Relaxed crystal structures

V3O2Te4 (C2/m), relaxed in r2SCAN+rVV10:
{"group": "C2/m", "cell": {"a": 14.081, "b": 3.189, "c": 10.703, "beta": 117.67}, "sites": [["V", "2a", 0, 0, 0], ["V", "4i", 0.3022, 0, 0.6319], ["O", "4i", 0.2731, 0, 0.4232], ["Te", "4i", 0.0087, 0, 0.2711], ["Te", "4i", 0.3206, 0, 0.8987]]}

USnTe4 (Imm2), relaxed in r2SCAN+rVV10:
{"group": "Imm2", "cell": {"a": 4.282, "b": 6.248, "c": 15.072}, "sites": [["U", "2a", 0, 0, 0], ["Sn", "2a", 0, 0, 0.3169], ["Te", "2b", 0, 0.5, 0.3516], ["Te", "2b", 0, 0.5, 0.9505], ["Te", "4d", 0, 0.2794, 0.6253]]}

CrTiTe4 (C2/m), relaxed in r2SCAN+rVV10:
{"group": "C2/m", "cell": {"a": 14.469, "b": 3.809, "c": 6.501, "beta": 116.09}, "sites": [["Cr", "2a", 0, 0, 0], ["Ti", "2d", 0, 0.5, 0.5], ["Te", "4i", 0.1283, 0, 0.457], ["Te", "4i", 0.3741, 0, 0.0374]]}

NbV2Te6 (C2/m), relaxed in r2SCAN+rVV10:
{"group": "C2/m", "cell": {"a": 14.68, "b": 3.639, "c": 9.279, "beta": 108.73}, "sites": [["Nb", "2a", 0, 0, 0], ["V", "4i", 0.3503, 0, 0.6883], ["Te", "4i", 0.0148, 0, 0.3099], ["Te", "4i", 0.2974, 0, 0.3736], ["Te", "4i", 0.3525, 0, 0.9786]]}

TaV2Te6 (C2/m), relaxed in r2SCAN+rVV10:
{"group": "C2/m", "cell": {"a": 14.685, "b": 3.653, "c": 9.296, "beta": 108.41}, "sites": [["Ta", "2a", 0, 0, 0], ["V", "4i", 0.3485, 0, 0.6849], ["Te", "4i", 0.0153, 0, 0.3081], ["Te", "4i", 0.2984, 0, 0.3727], ["Te", "4i", 0.3539, 0, 0.978]]}

UGeTe4 (Cmc21), relaxed in r2SCAN+rVV10:
{"group": "Cmc2_1", "cell": {"a": 4.145, "b": 16.379, "c": 11.432}, "sites": [["U", "4a", 0, 0.1556, 0], ["Ge", "4a", 0, 0.275, 0.2147], ["Te", "4a", 0, 0.1168, 0.733], ["Te", "4a", 0, 0.2112, 0.4317], ["Te", "4a", 0, 0.4029, 0.6894], ["Te", "4a", 0, 0.486, 0.4799]]}

ThGeTe4 (Cmc21), relaxed in r2SCAN+rVV10:
{"group": "Cmc2_1", "cell": {"a": 4.262, "b": 16.428, "c": 11.559}, "sites": [["Th", "4a", 0, 0.1532, 0], ["Ge", "4a", 0, 0.2754, 0.2142], ["Te", "4a", 0, 0.1186, 0.7289], ["Te", "4a", 0, 0.2123, 0.4284], ["Te", "4a", 0, 0.4054, 0.6894], ["Te", "4a", 0, 0.4896, 0.4805]]}

VTeSe (P3m1), relaxed in r2SCAN+rVV10:
{"group": "P3m1", "cell": {"a": 3.552, "c": 6.415}, "sites": [["V", "1a", 0, 0, 0], ["Te", "1b", "1/3", "2/3", 0.2838], ["Se", "1c", "2/3", "1/3", 0.7827]]}
